Relaxed structures: P63mc CdSe(0001)A on R-3m SnSb2Te4(0001)

4 cells of CdSe(0001)A on 4 of SnSb2Te4(0001), with [2-1-10] along [1-210]; the film is strained by +0.1% and +0.1% in the plane and +0.0% along its normal. The learned potential PET-MAD placed the film on the substrate, for up to three pairs of terminations. DFT then relaxed up to 6 Å on each side of the interface, with the rest of the substrate held and the rest of the film rigid, and the same atoms of each slab alone.

The interface (28 Cd, 16 Sb, 28 Se, 8 Sn and 32 Te atoms), relaxed in r2SCAN+rVV10:
112
Lattice="8.6659 0 0 -4.3329 7.5049 0 0 0 64" pbc="T T F"
Te 2.168 1.255 6.692
Te 6.501 1.255 6.692
Te 0.002 5.007 6.692
Te 4.335 5.007 6.692
Sb 0.004 0.007 8.357
Sb 4.337 0.007 8.357
Sb -2.162 3.759 8.357
Sb 2.171 3.759 8.357
Te -0.002 2.504 10.341
Te 4.331 2.504 10.341
Te -2.168 6.256 10.341
Te 2.165 6.256 10.341
Sn 2.167 1.251 12.214
Sn 6.499 1.251 12.214
Sn 0 5.003 12.214
Sn 4.333 5.003 12.214
Te 0 0 14.094
Te 4.333 0 14.094
Te -2.167 3.752 14.094
Te 2.166 3.752 14.094
Sb 0 2.502 16.069
Sb 4.333 2.502 16.069
Sb -2.167 6.254 16.069
Sb 2.167 6.254 16.069
Te 2.167 1.251 17.727
Te 6.499 1.251 17.727
Te 0 5.003 17.727
Te 4.333 5.003 17.727
Te 0 0 20.803
Te 4.333 0 20.803
Te -2.167 3.752 20.803
Te 2.166 3.752 20.803
Sb 0 2.502 22.461
Sb 4.333 2.502 22.461
Sb -2.167 6.254 22.461
Sb 2.167 6.254 22.461
Te 2.167 1.251 24.436
Te 6.499 1.251 24.436
Te 0 5.003 24.436
Te 4.333 5.003 24.436
Sn 0 0 26.317
Sn 4.333 0 26.317
Sn -2.167 3.752 26.317
Sn 2.166 3.752 26.317
Te 0.012 2.494 28.212
Te 4.347 2.494 28.195
Te -2.157 6.249 28.214
Te 2.18 6.248 28.211
Sb 2.102 1.237 30.184
Sb 6.505 1.243 30.18
Sb -0.024 5.015 30.155
Sb 4.309 5.064 30.185
Te -2.153 3.747 31.813
Te 2.176 3.747 31.814
Te 0.011 7.494 31.815
Te -4.324 7.499 31.912
Cd -2.02 3.87 34.996
Cd 2.004 3.866 34.995
Cd -0.019 7.349 35.001
Se -0.007 2.268 35.119
Se -2.417 6.412 35.119
Se 2.375 6.406 35.122
Se 4.324 2.526 35.171
Cd -0.022 2.482 37.756
Cd 4.31 2.529 37.845
Cd -2.234 6.303 37.758
Cd 2.179 6.303 37.758
Se 4.308 0.003 38.657
Se 8.641 0.026 38.714
Se -2.167 3.788 38.657
Se 2.125 3.789 38.658
Cd 4.314 0.023 41.316
Cd 8.647 0.023 41.316
Cd 2.148 3.776 41.316
Cd 6.481 3.776 41.316
Se -0.019 2.525 42.188
Se 4.314 2.525 42.188
Se -2.185 6.277 42.188
Se 2.148 6.277 42.188
Cd -0.019 2.525 44.84
Cd 4.314 2.525 44.84
Cd -2.185 6.277 44.84
Cd 2.148 6.277 44.84
Se 4.314 0.023 45.712
Se 8.647 0.023 45.712
Se 2.148 3.776 45.712
Se 6.481 3.776 45.712
Cd 4.314 0.023 48.364
Cd 8.647 0.023 48.364
Cd 2.148 3.776 48.364
Cd 6.481 3.776 48.364
Se -0.019 2.525 49.236
Se 4.314 2.525 49.236
Se -2.185 6.277 49.236
Se 2.148 6.277 49.236
Cd -0.019 2.525 51.888
Cd 4.314 2.525 51.888
Cd -2.185 6.277 51.888
Cd 2.148 6.277 51.888
Se -0.019 0.033 52.691
Se -2.178 3.772 52.691
Se 2.14 3.771 52.689
Se 4.313 0.023 52.895
Cd -0.027 0.23 55.313
Cd -1.999 3.678 55.312
Cd 1.969 3.656 55.311
Cd 4.316 0.015 55.61
Se 4.32 2.622 56.278
Se -2.28 6.226 56.291
Se 2.237 6.216 56.275
Se -0.024 2.521 56.509
Cd 4.309 5.016 57.306

The strained slab of P63mc CdSe(0001)A alone (28 Cd and 28 Se atoms), relaxed in r2SCAN+rVV10:
56
Lattice="8.6659 0 0 -4.3329 7.5049 0 0 0 35.84" pbc="T T F"
Se -0.02 2.29 6.819
Cd -2.028 3.884 6.833
Cd 1.992 3.872 6.836
Se -2.424 6.42 6.824
Se 2.355 6.406 6.822
Cd -0.03 7.348 6.836
Se 4.314 2.531 6.859
Cd -0.029 2.48 9.457
Cd 4.305 2.533 9.541
Cd -2.246 6.314 9.461
Cd 2.182 6.312 9.459
Se 4.304 0.008 10.368
Se 8.635 0.032 10.43
Se -2.174 3.794 10.369
Se 2.121 3.793 10.369
Cd 4.308 0.025 13.029
Cd 8.641 0.025 13.029
Cd 2.141 3.778 13.029
Cd 6.474 3.778 13.029
Se -0.025 2.527 13.901
Se 4.308 2.527 13.901
Se -2.192 6.279 13.901
Se 2.141 6.279 13.901
Cd -0.025 2.527 16.553
Cd 4.308 2.527 16.553
Cd -2.192 6.279 16.553
Cd 2.141 6.279 16.553
Se 4.308 0.025 17.425
Se 8.641 0.025 17.425
Se 2.141 3.778 17.425
Se 6.474 3.778 17.425
Cd 4.308 0.025 20.077
Cd 8.641 0.025 20.077
Cd 2.141 3.778 20.077
Cd 6.474 3.778 20.077
Se -0.025 2.527 20.948
Se 4.308 2.527 20.948
Se -2.192 6.279 20.948
Se 2.141 6.279 20.948
Cd -0.025 2.527 23.601
Cd 4.308 2.527 23.601
Cd -2.192 6.279 23.601
Cd 2.141 6.279 23.601
Se 8.64 0.034 24.404
Se 2.133 3.772 24.401
Se 6.482 3.773 24.403
Se 4.307 0.024 24.608
Cd -0.034 0.232 27.026
Cd -2.006 3.68 27.024
Cd 1.962 3.658 27.023
Cd 4.309 0.017 27.323
Se 4.313 2.623 27.991
Se -2.286 6.228 28.004
Se 2.23 6.218 27.988
Se -0.03 2.523 28.222
Cd 4.302 5.018 29.018

The interface (28 Cd, 16 Sb, 28 Se, 8 Sn and 32 Te atoms), relaxed in r2SCAN+rVV10:
112
Lattice="8.6659 0 0 -4.3329 7.5049 0 0 0 64" pbc="T T F"
Te 2.168 1.255 6.903
Te 6.501 1.255 6.903
Te 0.002 5.007 6.903
Te 4.335 5.007 6.903
Sb 0.004 0.007 8.568
Sb 4.337 0.007 8.568
Sb -2.162 3.759 8.568
Sb 2.171 3.759 8.568
Te -0.002 2.504 10.551
Te 4.331 2.504 10.551
Te -2.168 6.256 10.551
Te 2.165 6.256 10.551
Sn 2.167 1.251 12.424
Sn 6.499 1.251 12.424
Sn 0 5.003 12.424
Sn 4.333 5.003 12.424
Te 0 0 14.305
Te 4.333 0 14.305
Te -2.167 3.752 14.305
Te 2.166 3.752 14.305
Sb 0 2.502 16.28
Sb 4.333 2.502 16.28
Sb -2.167 6.254 16.28
Sb 2.167 6.254 16.28
Te 2.167 1.251 17.938
Te 6.499 1.251 17.938
Te 0 5.003 17.938
Te 4.333 5.003 17.938
Te 0 0 21.014
Te 4.333 0 21.014
Te -2.167 3.752 21.014
Te 2.166 3.752 21.014
Sb 0 2.502 22.672
Sb 4.333 2.502 22.672
Sb -2.167 6.254 22.672
Sb 2.167 6.254 22.672
Te 2.167 1.251 24.647
Te 6.499 1.251 24.647
Te 0 5.003 24.647
Te 4.333 5.003 24.647
Sn 0 0 26.528
Sn 4.333 0 26.528
Sn -2.167 3.752 26.528
Sn 2.166 3.752 26.528
Te 2.1 6.206 28.225
Te 4.372 2.51 28.422
Te 0.089 2.518 28.451
Te -2.15 6.296 28.513
Sb 2.532 1.212 30.216
Sb -0.021 4.905 30.428
Sb 6.968 0.823 30.615
Sb 4.083 5.7 30.66
Te 4.621 0.018 32.049
Te 6.438 3.761 32.027
Te 2.28 3.902 32.097
Se -0.319 1.634 32.727
Te -3.061 6.824 32.754
Cd 5.93 4.289 34.836
Cd 3.663 0.384 34.905
Cd 1.602 4.153 34.89
Cd 7.901 0.507 35.143
Se 5.725 1.798 35.84
Se -0.534 5.407 35.808
Se 3.721 5.462 35.828
Se 1.559 1.68 35.864
Cd 1.553 1.692 38.501
Cd 5.865 1.691 38.481
Cd -0.623 5.437 38.471
Cd 3.706 5.43 38.47
Se 3.705 0.437 39.347
Se 8.038 0.437 39.347
Se 1.539 4.189 39.347
Se 5.872 4.189 39.347
Cd 3.705 0.437 41.999
Cd 8.038 0.437 41.999
Cd 1.539 4.189 41.999
Cd 5.872 4.189 41.999
Se 1.539 1.687 42.87
Se 5.872 1.687 42.87
Se -0.627 5.44 42.87
Se 3.705 5.44 42.87
Cd 1.539 1.687 45.523
Cd 5.872 1.687 45.523
Cd -0.627 5.44 45.523
Cd 3.705 5.44 45.523
Se 3.705 0.437 46.394
Se 8.038 0.437 46.394
Se 1.539 4.189 46.394
Se 5.872 4.189 46.394
Cd 3.705 0.437 49.047
Cd 8.038 0.437 49.047
Cd 1.539 4.189 49.047
Cd 5.872 4.189 49.047
Se 1.539 1.687 49.918
Se 5.872 1.687 49.918
Se -0.627 5.44 49.918
Se 3.705 5.44 49.918
Cd 1.535 1.693 52.568
Cd 5.867 1.688 52.574
Cd -0.631 5.441 52.567
Cd 3.697 5.442 52.568
Se 1.533 4.192 53.385
Se 3.701 0.438 53.456
Se 8.033 0.44 53.458
Se 5.866 4.189 53.455
Cd 1.535 4.195 56.043
Cd 5.87 4.7 56.047
Cd 3.264 0.186 56.051
Cd 8.471 0.186 56.053
Se 1.535 1.758 57.124
Se -0.575 5.409 57.129
Se 3.647 5.408 57.125

The strained slab of P63mc CdSe(0001)A alone (28 Cd and 28 Se atoms), relaxed in r2SCAN+rVV10:
56
Lattice="8.6659 0 0 -4.3329 7.5049 0 0 0 38.4" pbc="T T F"
Se -0.73 2.879 7.205
Cd 7.935 0.638 8.771
Cd 1.209 4 8.772
Cd 5.999 4.002 8.771
Se 3.607 5.378 9.389
Cd 3.599 0.387 9.888
Se 1.413 1.642 10.023
Se 5.789 1.639 10.015
Se -0.727 5.369 10.011
Cd 3.606 5.378 12.209
Cd 1.413 1.64 12.639
Cd 5.796 1.64 12.633
Cd -0.728 5.349 12.63
Se 3.603 0.376 13.403
Se 7.936 0.376 13.403
Se 1.436 4.129 13.403
Se 5.769 4.129 13.403
Cd 3.603 0.376 16.055
Cd 7.936 0.376 16.055
Cd 1.436 4.129 16.055
Cd 5.769 4.129 16.055
Se 1.436 1.627 16.927
Se 5.769 1.627 16.927
Se -0.73 5.379 16.927
Se 3.603 5.379 16.927
Cd 1.436 1.627 19.579
Cd 5.769 1.627 19.579
Cd -0.73 5.379 19.579
Cd 3.603 5.379 19.579
Se 3.603 0.376 20.451
Se 7.936 0.376 20.451
Se 1.436 4.129 20.451
Se 5.769 4.129 20.451
Cd 3.603 0.376 23.103
Cd 7.936 0.376 23.103
Cd 1.436 4.129 23.103
Cd 5.769 4.129 23.103
Se 1.436 1.627 23.974
Se 5.769 1.627 23.974
Se -0.73 5.379 23.974
Se 3.603 5.379 23.974
Cd 1.432 1.632 26.624
Cd 5.764 1.628 26.63
Cd -0.734 5.38 26.623
Cd 3.594 5.382 26.624
Se 1.431 4.131 27.441
Se 3.598 0.377 27.512
Se 7.93 0.379 27.515
Se 5.763 4.129 27.511
Cd 3.161 0.125 30.107
Cd 8.368 0.126 30.109
Cd 1.432 4.134 30.099
Cd 5.767 4.639 30.103
Se 1.433 1.697 31.18
Se -0.678 5.349 31.185
Se 3.544 5.348 31.181
